Relaxed structures from a DFT study of interstitial H in amorphous InGaZnO4 of low density (5.24 g/cm³)

They can include metastable forms and reference structures, such as a clean host or a free molecule. Learned potentials proposed many of the starting structures, and made any amorphous part.

A periodic cell (24 Ga, 1 H, 24 In, 96 O and 24 Zn atoms, charge +1), relaxed in r2SCAN:
169
Lattice="13.4297 0 0 0 13.4297 0 0 0 13.4297" pbc="T T T"
Ga 2.789 0.812 0.017
In 7.832 5.017 0.029
Zn 4.303 6 0.078
O 6.947 1.969 0.242
O 3.974 2.321 0.224
O 9.156 9.65 0.219
O 5.633 10.168 0.368
O 11.278 7.432 0.721
O 12.144 2.423 0.765
O 9.731 1.195 1.049
Ga 10.412 10.847 1.041
O 1.843 0.129 1.393
O 1.687 3.078 1.492
O 8.259 6.327 1.525
In 9.437 7.948 1.459
O 3.474 5.27 1.624
Ga 4.879 11.208 1.636
O 4.899 13.101 1.566
O 12.446 13.213 1.681
In 12.971 8.192 1.82
O 8.302 3.591 1.914
O 11.822 10.021 1.929
In 0.335 1.442 2.034
Ga 3.556 3.415 1.977
O 3.239 10.594 2.033
Ga 6.85 2.47 2.065
In 10.706 2.691 2.359
Zn 8.998 0.012 2.5
O 9.591 11.644 2.471
O 1.454 7.785 2.571
Zn 2.285 12.192 2.607
O 5.2 2.863 2.768
Zn 12.535 11.682 2.807
O 7.311 0.91 2.941
Zn 8.795 5.114 3.016
O 6.067 11.289 3.042
O 10.697 4.627 3.136
In 2.324 5.975 3.24
Zn 2.316 9.37 3.156
O 0.867 10.894 3.334
O 8.88 8.526 3.358
O 12.057 7.299 3.532
O 12.444 2.191 3.577
In 5.441 13.387 3.585
O 0.428 4.931 3.671
O 3.008 3.886 3.841
O 9.915 1.243 3.93
Zn 9.595 10.314 3.866
O 1.558 1.52 3.956
Ga 12.091 5.48 3.953
Ga 1.247 3.32 4.229
O 6.167 8.267 4.24
Ga 6.491 10.06 4.267
H 0.691 10.724 4.292
O 3.342 12.633 4.271
O 12.101 12.573 4.529
O 7.885 5.68 4.606
Ga 7.85 7.517 4.562
Ga 11.637 0.909 4.66
Zn 4.733 3.242 4.758
Zn 8.184 1.216 4.87
O 3.377 6.577 4.926
O 2.919 9.377 5.105
O 8.055 10.686 5.143
Ga 2.695 0.732 5.179
O 6.707 13.213 5.23
O 4.458 1.352 5.343
Zn 4.529 8.164 5.313
O 10.875 9.758 5.283
In 12.227 8.143 5.434
O 6.775 2.604 5.455
Zn 3.593 11.18 5.537
O 0.145 9.908 5.745
O 5.429 10.54 5.764
O 11.855 5.796 5.851
O 1.012 3.595 6.03
In 7.487 4.362 6.208
O 0.615 7.398 6.177
In 12.117 11.355 6.196
O 8.386 8.007 6.251
Ga 6.811 11.668 6.329
Ga 1.612 8.968 6.392
Ga 6.043 1.088 6.54
O 11.749 1.378 6.472
O 4.824 4.355 6.487
Ga 3.676 5.819 6.572
O 1.724 0.748 6.726
O 9.414 3.777 6.832
In 0.396 5.427 6.818
In 9.355 9.835 6.809
O 8.369 0.868 6.853
O 4.727 7.328 7.136
Zn 9.937 1.972 7.189
In 0.172 2.16 7.231
Zn 10.954 4.729 7.309
O 10.347 11.655 7.325
O 3.041 11.619 7.387
O 5.856 12.789 7.522
O 7.193 5.645 7.827
O 2.302 5.65 7.793
O 7.807 10.936 7.85
In 8.923 6.891 7.906
O 10.526 8.369 7.912
O 13.079 11.983 7.899
O 12.665 3.997 8.059
O 2.168 8.87 8.139
O 5.691 1.855 8.222
Zn 4.933 3.603 8.249
In 8.857 12.826 8.229
Ga 6.049 7.016 8.33
Ga 4.61 11.707 8.293
In 1.511 12.759 8.278
Zn 11.97 13.405 8.403
Zn 1.488 7.181 8.814
O 10.345 0.807 8.875
O 5.245 10.077 8.869
O 0.162 1.067 9.008
O 13.127 6.551 9.007
O 10.21 5.751 9.092
O 7.536 8.027 9.091
In 11.414 7.593 9.58
In 3.726 8.819 9.551
Ga 5.818 0.69 9.659
In 7.178 10.053 9.697
O 4.504 12.754 9.821
O 7.466 13.241 9.789
O 4.595 4.169 9.961
In 12.697 4.741 10.032
O 5.18 7.125 9.98
O 1.704 12.552 10.365
Zn 10.619 1.649 10.547
Zn 3.686 5.776 10.457
O 2.465 7.334 10.503
O 11.017 3.571 10.704
O 8.808 11.054 10.722
Zn 0.6 0.748 10.904
Zn 7.013 7.247 10.979
Ga 9.853 5.036 11.069
Ga 3.307 12.064 11.091
O 5.641 1.513 11.3
O 11.407 8.833 11.264
O 3.64 10.193 11.264
O 11.462 6.142 11.357
Ga 8.304 12.77 11.368
O 12.188 1.072 11.644
O 8.41 6.101 11.603
O 6.558 9.118 11.592
Zn 10.293 10.296 11.705
O 9.304 0.839 11.801
O 0.16 4.167 11.766
In 4.905 3.38 11.905
O 1.671 1.629 12.227
O 3.23 4.847 12.181
Zn 12.192 3.008 12.395
Zn 2.008 7.717 12.38
Ga 4.808 9.286 12.438
O 9.167 3.715 12.538
Ga 12.009 7.521 12.484
O 3.787 12.904 12.628
O 7.199 12.341 12.746
In 1.761 3.617 12.91
O 5.867 4.946 12.933
O 3.863 7.805 12.94
O 10.737 11.772 12.928
In 5.692 0.347 13.13
Ga 8.716 2.018 13.127
O 0.29 7.811 13.133
Zn 7.426 10.397 13.09
In 11.419 0.287 13.415

A periodic cell (24 Ga, 24 In, 96 O and 24 Zn atoms), relaxed in r2SCAN:
168
Lattice="13.4297 0 0 0 13.4297 0 0 0 13.4297" pbc="T T T"
In 11.49 0.286 0.026
In 7.821 5.216 0.022
Zn 4.309 5.963 0.079
O 4.146 2.152 0.157
O 8.913 9.753 0.208
O 5.43 10.102 0.239
O 6.999 1.836 0.36
O 12.471 2.41 0.752
O 11.41 7.901 0.777
O 9.95 1.565 0.963
Ga 9.622 11.25 1.121
O 1.939 0.072 1.264
O 1.81 2.99 1.445
O 8.567 6.488 1.44
O 3.51 5.247 1.635
In 9.573 8.236 1.606
Ga 4.792 10.911 1.685
O 5.064 12.823 1.655
O 8.026 3.877 1.757
In 13.259 8.094 1.78
O 12.453 13.156 1.759
In 0.491 1.317 2.06
Ga 6.755 2.621 2.063
Ga 3.541 3.429 2.07
O 3.109 10.687 2.238
O 8.57 12.247 2.216
In 11.1 2.839 2.323
O 10.701 10.416 2.358
Zn 9.293 0.528 2.477
O 1.714 7.719 2.538
Zn 2.879 12.604 2.598
O 5.144 2.919 2.832
Zn 12.399 11.521 2.829
Zn 8.862 5.179 2.905
O 6.21 10.7 2.86
O 7.532 1.256 3.039
O 10.775 4.716 3.011
O 0.037 9.854 3.006
In 6.634 12.774 3.044
In 2.394 5.944 3.303
Zn 2.071 9.486 3.296
O 12.079 7.306 3.416
O 8.729 8.53 3.473
O 12.708 2.264 3.63
O 0.429 4.96 3.648
O 1.704 1.519 3.889
O 10.138 1.505 3.922
O 2.94 3.903 3.881
Ga 12.107 5.548 3.985
Zn 9.676 10.232 3.973
Ga 1.146 3.284 4.225
Ga 6.633 9.764 4.335
O 6.223 8.009 4.542
O 3.096 12.575 4.457
O 12.143 12.622 4.519
O 8.032 5.532 4.624
Ga 11.778 0.983 4.687
Ga 7.964 7.349 4.702
Zn 4.626 3.225 4.837
In 12.684 8.716 4.798
Zn 8.179 1.321 4.917
O 3.393 6.537 5.01
O 2.926 9.349 5.145
O 8.117 10.663 5.116
O 6.657 13.162 5.086
Ga 2.631 0.709 5.269
Zn 4.482 8.13 5.402
O 11.014 9.842 5.379
O 6.685 2.564 5.532
Zn 3.643 11.147 5.541
O 4.195 1.54 5.744
O 5.488 10.472 5.683
O 11.846 5.55 5.823
O 0.345 10.207 5.86
O 1.005 3.613 6.025
O 0.564 7.533 6.008
In 7.507 4.284 6.25
Ga 6.831 11.654 6.239
O 8.686 7.919 6.279
In 12.195 11.506 6.274
Ga 5.829 1.026 6.449
O 11.829 1.423 6.487
Ga 1.621 9.034 6.458
O 4.772 4.389 6.565
O 1.528 0.699 6.729
O 8.59 0.75 6.691
In 0.338 5.517 6.683
Ga 3.589 5.8 6.659
In 9.467 9.832 6.875
O 9.381 3.711 6.97
Zn 10.029 1.931 7.184
In 0.188 2.25 7.322
Zn 10.945 4.675 7.319
O 4.559 7.359 7.319
O 3.07 11.608 7.419
O 10.4 11.67 7.368
O 5.854 12.764 7.409
O 7.176 5.638 7.791
O 2.14 5.695 7.786
O 7.824 10.942 7.785
O 12.692 4.081 8.108
In 8.886 6.903 8.058
O 13.05 11.976 8.09
O 5.785 1.802 8.212
Zn 4.899 3.475 8.234
O 2.084 8.901 8.203
In 8.886 12.819 8.201
Ga 4.652 11.705 8.29
In 1.513 12.729 8.278
Ga 5.977 6.91 8.355
O 10.075 8.635 8.499
Zn 11.997 0.002 8.584
Zn 1.372 7.216 8.838
O 5.272 10.065 8.83
O 10.344 0.825 8.919
O 0.15 1.134 9.07
O 13.01 6.691 9.082
O 7.374 7.991 9.062
O 10.222 5.741 9.156
In 3.762 8.733 9.412
In 7.229 10.033 9.626
Ga 5.888 0.695 9.673
In 11.341 7.705 9.73
O 4.58 12.743 9.82
O 7.512 13.21 9.751
O 4.488 4.055 9.937
O 5.138 7.006 10.025
In 12.638 4.846 10.05
Zn 3.637 5.689 10.435
O 2.467 7.265 10.437
O 1.748 12.597 10.364
Zn 10.55 1.693 10.59
O 11.034 3.594 10.778
O 8.778 11.031 10.765
Zn 0.625 0.766 10.896
Zn 6.926 7.232 10.973
Ga 3.344 12.028 11.048
Ga 9.818 5.067 11.093
O 3.565 10.143 11.133
O 5.755 1.519 11.303
O 11.456 8.97 11.398
Ga 8.301 12.773 11.38
O 11.398 6.221 11.457
O 6.465 9.111 11.498
O 8.409 6.221 11.567
O 12.174 1.039 11.654
O 9.214 0.908 11.808
O 0.143 4.26 11.775
In 4.918 3.352 11.889
Zn 10.182 10.286 11.903
O 1.681 1.721 12.162
O 3.234 4.808 12.196
Zn 12.271 2.963 12.346
Zn 2.022 7.587 12.292
Ga 4.7 9.21 12.285
O 9.043 3.817 12.452
Ga 12.026 7.606 12.536
O 3.786 12.872 12.598
O 7.11 12.32 12.678
In 1.709 3.682 12.935
O 5.877 4.982 12.852
O 3.838 7.734 12.889
Zn 7.206 10.372 12.942
O 10.434 11.939 13.049
Ga 8.683 2.137 13.108
O 0.357 7.663 13.113
In 5.654 0.338 13.15
Ga 2.803 0.854 13.305

A periodic cell (24 Ga, 24 In, 96 O and 24 Zn atoms), relaxed in HSE06:
168
Lattice="13.4297 0 0 0 13.4297 0 0 0 13.4297" pbc="T T T"
In 11.514 0.277 0.044
In 7.793 5.19 0.007
O 4.188 2.088 0.073
Zn 4.298 5.954 0.095
O 8.907 9.771 0.224
O 5.448 10.065 0.252
O 7.019 1.801 0.377
O 12.506 2.431 0.774
O 11.386 7.924 0.788
O 9.984 1.589 0.941
Ga 9.625 11.262 1.133
O 1.964 0.092 1.275
O 1.862 2.992 1.417
O 8.549 6.468 1.401
In 9.522 8.216 1.559
O 5.083 12.809 1.65
O 7.974 3.888 1.749
O 3.519 5.294 1.688
Ga 4.819 10.905 1.68
In 13.235 8.117 1.786
O 12.496 13.176 1.757
In 0.523 1.334 2.061
Ga 6.728 2.617 2.054
Ga 3.518 3.492 2.133
O 8.547 12.306 2.145
O 3.14 10.679 2.239
In 11.138 2.836 2.33
Zn 9.269 0.582 2.447
O 10.697 10.48 2.389
O 1.683 7.725 2.536
Zn 2.903 12.591 2.591
O 5.12 2.928 2.825
Zn 12.397 11.543 2.841
Zn 8.856 5.168 2.881
O 6.227 10.706 2.865
O 10.777 4.704 3.008
O 0.028 9.857 3.012
In 6.648 12.778 3.03
O 7.514 1.274 3.052
In 2.362 5.973 3.32
Zn 2.071 9.489 3.28
O 12.102 7.303 3.426
O 8.773 8.482 3.456
O 12.726 2.259 3.636
O 0.42 4.957 3.648
O 1.707 1.544 3.897
O 10.161 1.506 3.899
O 2.917 3.932 3.913
Ga 12.1 5.549 3.986
Zn 9.693 10.171 3.988
Ga 1.13 3.293 4.248
Ga 6.619 9.775 4.344
O 6.24 8.017 4.541
O 3.041 12.567 4.463
O 12.155 12.628 4.547
O 8.046 5.532 4.619
Ga 11.784 0.985 4.69
Ga 7.976 7.348 4.704
In 12.691 8.71 4.803
Zn 8.169 1.312 4.923
Zn 4.614 3.235 4.858
O 3.372 6.54 5.012
O 2.92 9.343 5.145
O 8.12 10.636 5.117
O 6.672 13.155 5.074
Ga 2.623 0.712 5.268
Zn 4.482 8.114 5.389
O 11.023 9.818 5.403
Zn 3.627 11.146 5.543
O 6.701 2.573 5.569
O 4.208 1.52 5.702
O 5.485 10.488 5.678
O 11.852 5.542 5.824
O 0.337 10.185 5.873
O 0.98 3.62 6.041
O 0.553 7.526 6.017
In 7.561 4.282 6.242
Ga 6.842 11.652 6.23
O 8.705 7.91 6.281
In 12.196 11.487 6.276
Ga 5.82 1.022 6.442
O 11.849 1.444 6.484
Ga 1.621 9.019 6.457
O 4.715 4.376 6.582
O 8.643 0.716 6.668
In 0.33 5.518 6.69
Ga 3.568 5.803 6.66
O 1.568 0.74 6.762
In 9.475 9.819 6.888
O 9.403 3.705 6.985
Zn 10.044 1.92 7.192
In 0.191 2.26 7.34
Zn 10.959 4.681 7.336
O 4.567 7.342 7.295
O 3.076 11.617 7.425
O 10.416 11.638 7.39
O 5.857 12.759 7.39
O 7.182 5.644 7.76
O 2.118 5.711 7.782
O 7.833 10.939 7.78
O 12.704 4.097 8.135
In 8.878 6.909 8.064
O 13.071 11.994 8.061
O 5.755 1.787 8.201
Zn 4.863 3.454 8.241
O 2.102 8.887 8.196
In 8.909 12.808 8.186
Ga 5.974 6.901 8.336
Ga 4.662 11.705 8.282
In 1.523 12.735 8.267
O 10.069 8.625 8.509
Zn 12.012 0.004 8.585
O 5.267 10.066 8.836
O 10.352 0.81 8.927
Zn 1.365 7.221 8.858
O 7.363 7.989 9.049
O 0.146 1.144 9.074
O 13.003 6.705 9.143
O 10.21 5.757 9.16
In 3.761 8.735 9.421
In 7.223 10.026 9.613
Ga 5.896 0.691 9.66
In 11.327 7.706 9.744
O 7.524 13.216 9.711
O 4.591 12.736 9.814
O 4.461 4.046 9.945
O 5.131 7.004 9.998
In 12.625 4.855 10.073
O 1.76 12.592 10.342
O 2.469 7.279 10.449
Zn 3.638 5.694 10.464
Zn 10.545 1.687 10.6
O 11.025 3.602 10.789
O 8.752 11.029 10.771
Zn 0.624 0.754 10.894
Zn 6.918 7.236 10.958
Ga 3.35 12.018 11.034
Ga 9.808 5.069 11.103
O 3.573 10.133 11.134
O 5.8 1.526 11.279
O 11.439 8.973 11.397
Ga 8.268 12.782 11.351
O 11.375 6.232 11.478
O 6.456 9.11 11.483
O 8.381 6.197 11.559
O 12.167 1.04 11.678
O 9.198 0.894 11.801
O 0.144 4.25 11.774
In 4.92 3.337 11.871
Zn 10.193 10.323 11.898
O 1.672 1.7 12.167
O 3.232 4.791 12.217
Zn 2.006 7.628 12.298
Ga 4.703 9.202 12.294
Zn 12.269 2.963 12.36
O 9.021 3.807 12.446
Ga 12.007 7.625 12.548
O 7.07 12.32 12.629
O 3.785 12.847 12.586
O 5.858 4.961 12.848
In 1.712 3.656 12.91
O 3.831 7.73 12.887
Zn 7.205 10.381 12.918
In 5.646 0.348 13.127
Ga 8.683 2.125 13.101
O 0.333 7.705 13.123
O 10.474 11.933 13.074
Ga 2.813 0.835 13.291

A periodic cell (24 Ga, 1 H, 24 In, 96 O and 24 Zn atoms, charge +1), relaxed in r2SCAN:
169
Lattice="13.4297 0 0 0 13.4297 0 0 0 13.4297" pbc="T T T"
In 11.497 0.285 0.043
In 7.789 5.232 0.014
Zn 4.28 5.945 0.029
O 4.164 2.109 0.114
O 8.896 9.77 0.21
O 5.423 10.046 0.246
O 6.997 1.827 0.353
O 12.521 2.419 0.763
O 11.371 7.861 0.82
O 9.985 1.633 0.917
Ga 9.662 11.244 1.11
O 1.975 0.045 1.256
O 1.836 2.967 1.454
O 8.525 6.496 1.46
O 3.489 5.254 1.614
In 9.51 8.252 1.599
O 8.005 3.89 1.734
Ga 4.919 10.871 1.715
O 5.086 12.794 1.687
In 13.216 8.111 1.817
O 12.472 13.156 1.769
Ga 6.746 2.626 2.046
In 0.525 1.293 2.075
Ga 3.534 3.448 2.092
O 8.664 12.323 2.162
In 11.159 2.889 2.318
O 10.727 10.381 2.35
Zn 9.329 0.618 2.439
O 1.691 7.744 2.564
Zn 3.067 12.739 2.567
O 3.397 10.698 2.652
O 5.133 2.913 2.823
O 6.426 10.673 2.77
Zn 12.413 11.534 2.845
Zn 8.871 5.157 2.893
O 7.55 1.28 3.026
O 10.798 4.758 3.019
In 6.75 12.763 2.998
O 0.079 9.886 3.053
In 2.377 5.944 3.277
Zn 2.071 9.474 3.337
O 12.119 7.36 3.516
O 8.632 8.563 3.499
O 12.725 2.253 3.636
O 0.415 4.956 3.651
O 1.721 1.535 3.904
O 10.143 1.555 3.919
O 2.938 3.937 3.898
Ga 12.112 5.586 4.038
Zn 9.808 10.182 4.011
Ga 1.135 3.289 4.234
Ga 6.889 9.644 4.19
O 3.075 12.643 4.447
O 6.232 7.95 4.531
O 12.12 12.62 4.527
O 8.061 5.465 4.635
Ga 11.762 0.989 4.679
Ga 7.951 7.266 4.743
Zn 4.639 3.222 4.828
Zn 4.003 11.096 4.791
Zn 8.188 1.329 4.909
In 12.85 8.753 4.877
O 6.675 13.134 5.041
O 3.202 6.661 5.06
O 8.234 10.667 5.112
O 2.963 9.455 5.204
Ga 2.613 0.734 5.314
Zn 4.51 8.185 5.436
O 11.11 9.807 5.435
O 6.673 2.544 5.522
O 5.607 10.378 5.484
H 1.592 7.334 5.589
O 4.184 1.559 5.746
O 11.834 5.534 5.877
O 0.662 7.35 5.918
O 0.977 3.549 6.044
O 0.373 10.243 5.994
Ga 6.842 11.602 6.167
In 7.507 4.242 6.275
O 8.727 7.89 6.272
In 12.18 11.548 6.306
Ga 5.813 0.978 6.403
O 11.796 1.382 6.49
O 4.748 4.401 6.531
Ga 3.569 5.811 6.647
O 8.551 0.727 6.688
Ga 2.003 9.953 6.73
O 1.534 0.704 6.788
In 0.3 5.396 6.773
In 9.484 9.819 6.881
O 9.365 3.668 7.01
Zn 10.005 1.89 7.198
In 0.126 2.206 7.344
O 4.565 7.336 7.29
O 5.711 12.663 7.269
Zn 10.898 4.675 7.367
O 2.849 11.506 7.442
O 10.388 11.661 7.405
O 7.79 10.922 7.744
O 7.174 5.627 7.787
O 2.134 5.678 7.798
In 8.863 6.913 8.082
O 13.033 11.97 8.138
O 5.748 1.741 8.166
Zn 4.852 3.419 8.175
O 12.654 4.027 8.158
O 2.132 8.934 8.221
Ga 4.529 11.642 8.188
In 8.838 12.795 8.196
Ga 5.952 6.877 8.354
In 1.451 12.826 8.398
O 10.045 8.641 8.533
Zn 1.347 7.277 8.721
Zn 11.929 13.369 8.668
O 5.203 10.048 8.78
O 10.29 0.796 8.947
O 12.994 6.68 9.012
O 0.097 1.112 9.111
O 7.326 7.995 9.05
O 10.204 5.738 9.161
In 3.754 8.689 9.482
Ga 5.793 0.647 9.635
In 7.17 10.049 9.592
In 11.348 7.712 9.731
O 4.418 12.741 9.691
O 7.394 13.116 9.711
O 4.447 4.023 9.879
O 5.099 6.97 10.02
In 12.634 4.864 10.078
Zn 3.555 5.639 10.371
O 2.39 7.221 10.4
O 1.674 12.588 10.457
Zn 10.502 1.718 10.596
O 11.022 3.605 10.798
O 8.735 11.033 10.758
Zn 0.555 0.77 10.959
Zn 6.901 7.236 10.962
Ga 3.309 12.012 11.04
Ga 9.796 5.08 11.089
O 3.541 10.135 11.147
O 5.71 1.485 11.256
Ga 8.227 12.777 11.349
O 11.395 6.239 11.449
O 11.44 8.972 11.408
O 6.417 9.117 11.468
O 8.399 6.255 11.574
O 12.122 1.058 11.667
O 9.14 0.909 11.772
In 4.897 3.338 11.839
O 0.123 4.28 11.808
Zn 10.178 10.316 11.861
O 1.653 1.725 12.173
O 3.213 4.774 12.164
Zn 1.957 7.564 12.252
Ga 4.666 9.188 12.292
Zn 12.241 2.981 12.366
O 8.994 3.834 12.419
Ga 11.993 7.617 12.565
O 3.79 12.848 12.581
O 7.062 12.308 12.666
O 5.854 4.968 12.82
O 3.779 7.718 12.863
Zn 7.196 10.362 12.905
In 1.689 3.68 12.954
O 10.483 11.924 13.042
In 5.637 0.353 13.134
Ga 8.669 2.15 13.085
O 0.325 7.688 13.143
Ga 2.798 0.841 13.271

A periodic cell (24 Ga, 1 H, 24 In, 96 O and 24 Zn atoms, charge +1), relaxed in HSE06:
169
Lattice="13.4297 0 0 0 13.4297 0 0 0 13.4297" pbc="T T T"
O 4.193 2.065 0.047
In 7.768 5.206 0.002
Zn 4.274 5.938 0.05
In 11.517 0.279 0.06
O 8.891 9.786 0.228
O 5.439 10.024 0.257
O 7.013 1.793 0.369
O 12.545 2.438 0.783
O 11.349 7.897 0.828
O 10.011 1.645 0.905
Ga 9.665 11.255 1.123
O 1.994 0.068 1.26
O 1.876 2.976 1.428
O 8.519 6.476 1.425
In 9.465 8.235 1.562
O 7.963 3.894 1.728
O 3.503 5.296 1.665
Ga 4.942 10.868 1.715
O 5.102 12.783 1.685
In 13.195 8.13 1.825
O 12.512 13.174 1.764
Ga 6.724 2.619 2.041
In 0.55 1.312 2.074
Ga 3.516 3.501 2.141
O 8.639 12.366 2.105
In 11.19 2.879 2.331
Zn 9.307 0.655 2.422
O 10.73 10.442 2.376
O 1.666 7.747 2.555
O 3.414 10.694 2.64
Zn 3.091 12.733 2.554
O 5.114 2.921 2.816
O 6.438 10.68 2.778
Zn 8.87 5.143 2.872
Zn 12.412 11.554 2.855
O 7.534 1.291 3.04
O 10.802 4.741 3.019
In 6.758 12.767 2.993
O 0.073 9.884 3.064
In 2.349 5.967 3.291
Zn 2.071 9.479 3.318
O 12.134 7.356 3.521
O 8.648 8.539 3.476
O 12.74 2.245 3.643
O 0.41 4.953 3.65
O 10.164 1.549 3.905
O 1.726 1.557 3.906
O 2.921 3.962 3.922
Ga 12.108 5.584 4.038
Zn 9.818 10.129 4.018
Ga 6.882 9.65 4.196
Ga 1.126 3.296 4.251
O 3.049 12.639 4.439
O 6.246 7.956 4.528
O 8.075 5.47 4.628
O 12.136 12.623 4.555
Ga 11.772 0.988 4.686
Ga 7.96 7.269 4.741
Zn 4.633 3.232 4.845
Zn 3.987 11.095 4.786
Zn 8.176 1.323 4.916
In 12.852 8.745 4.879
O 6.693 13.127 5.037
O 3.182 6.665 5.063
O 8.235 10.639 5.119
O 2.956 9.458 5.202
Ga 2.612 0.733 5.304
Zn 4.505 8.174 5.423
O 11.114 9.785 5.45
O 5.603 10.389 5.472
O 6.684 2.557 5.554
H 1.579 7.328 5.596
O 4.197 1.539 5.706
O 11.843 5.524 5.877
O 0.649 7.335 5.908
O 0.364 10.215 6.017
O 0.961 3.553 6.055
Ga 6.844 11.595 6.162
In 7.559 4.244 6.266
O 8.738 7.885 6.27
In 12.177 11.522 6.306
Ga 5.805 0.974 6.399
O 11.816 1.4 6.491
O 4.694 4.39 6.549
Ga 3.549 5.816 6.647
O 8.588 0.712 6.677
Ga 2.002 9.942 6.736
O 1.571 0.733 6.808
In 0.296 5.393 6.775
In 9.485 9.81 6.887
O 9.388 3.67 7.02
Zn 10.018 1.887 7.206
O 5.699 12.652 7.246
O 4.575 7.321 7.265
In 0.136 2.211 7.354
Zn 10.915 4.683 7.386
O 10.393 11.64 7.408
O 2.844 11.495 7.454
O 7.793 10.923 7.744
O 7.18 5.637 7.756
O 2.112 5.693 7.792
In 8.857 6.92 8.081
O 13.042 11.985 8.111
O 5.718 1.725 8.158
Zn 4.822 3.404 8.185
O 12.672 4.04 8.18
O 2.151 8.919 8.22
Ga 4.529 11.639 8.185
In 8.854 12.79 8.179
Ga 5.952 6.874 8.333
In 1.452 12.827 8.382
O 10.046 8.631 8.53
Zn 1.34 7.276 8.75
Zn 11.94 13.38 8.655
O 5.198 10.048 8.79
O 10.295 0.785 8.953
O 7.321 7.994 9.039
O 0.102 1.112 9.106
O 12.985 6.693 9.069
O 10.191 5.754 9.165
In 3.752 8.692 9.493
Ga 5.8 0.642 9.626
In 7.163 10.042 9.581
In 11.33 7.712 9.744
O 4.435 12.728 9.692
O 7.41 13.128 9.678
O 4.428 4.015 9.893
O 5.095 6.972 9.992
In 12.622 4.872 10.097
Zn 3.561 5.646 10.403
O 2.396 7.236 10.419
O 1.686 12.582 10.431
Zn 10.499 1.71 10.606
O 11.013 3.614 10.804
O 8.71 11.028 10.766
Zn 6.895 7.239 10.948
Zn 0.554 0.756 10.954
Ga 3.312 12.002 11.03
Ga 9.788 5.081 11.099
O 5.744 1.491 11.236
O 3.548 10.127 11.153
Ga 8.204 12.784 11.324
O 11.425 8.975 11.405
O 11.374 6.249 11.469
O 6.408 9.115 11.458
O 8.372 6.228 11.567
O 12.12 1.06 11.691
O 9.129 0.897 11.77
In 4.898 3.327 11.828
O 0.123 4.271 11.806
Zn 10.188 10.349 11.859
O 1.65 1.71 12.172
O 3.212 4.762 12.185
Zn 1.947 7.602 12.268
Ga 4.67 9.185 12.303
Zn 12.238 2.983 12.38
O 8.982 3.821 12.42
Ga 11.975 7.636 12.575
O 7.03 12.309 12.623
O 3.789 12.834 12.569
O 5.84 4.949 12.82
In 1.69 3.657 12.93
O 3.778 7.718 12.869
Zn 7.197 10.37 12.884
In 5.635 0.358 13.11
Ga 8.671 2.137 13.085
O 10.515 11.921 13.066
O 0.302 7.723 13.154
Ga 2.806 0.829 13.257
